Relaxed structures: P-6m2 MoP(10-10) on Fm-3m TaN(100)

1 cell of MoP(10-10) on 1 of TaN(100), with [1-210] along [011]; the film is strained by −2.4% and −3.9% in the plane and +2.1% along its normal. The learned potential PET-MAD placed the film on the substrate, for up to three pairs of terminations. DFT then relaxed up to 6 Å on each side of the interface, with the rest of the substrate held and the rest of the film rigid, and the same atoms of each slab alone.

The interface (5 Mo, 6 N, 5 P and 6 Ta atoms), relaxed in r2SCAN+rVV10:
22
Lattice="3.1032 0 0 0 3.1032 0 0 0 40.32" pbc="T T F"
N 2.826 3.003 7.262
Ta 1.272 1.448 7.623
Ta 2.865 3.025 9.548
N 1.314 1.476 9.799
N 2.802 3.011 11.803
Ta 1.259 1.462 12.014
Ta 3.018 0.101 14.097
N 1.478 1.664 14.054
Ta 1.347 1.573 16.188
N 2.911 0.043 16.386
N 1.379 1.607 18.276
Ta 2.937 0.061 18.825
P 2.931 1.61 20.765
Mo 1.38 0.058 21.706
P 1.374 1.61 23.604
Mo 2.925 0.058 24.601
P 2.923 1.609 26.477
Mo 1.371 0.059 27.456
P 1.371 1.612 29.329
Mo 2.922 0.062 30.305
P 2.921 1.613 32.208
Mo 1.368 0.063 32.999

The strained slab of P-6m2 MoP(10-10) alone (5 Mo and 5 P atoms), relaxed in r2SCAN+rVV10:
10
Lattice="3.1032 0 0 0 3.1032 0 0 0 25.6" pbc="T T F"
P 2.855 1.52 6.541
Mo 1.303 3.071 7.682
P 1.303 1.52 9.509
Mo 2.855 3.071 10.51
P 2.855 1.52 12.383
Mo 1.303 3.073 13.362
P 1.303 1.522 15.235
Mo 2.855 3.075 16.211
P 2.854 1.523 18.114
Mo 1.301 3.076 18.905
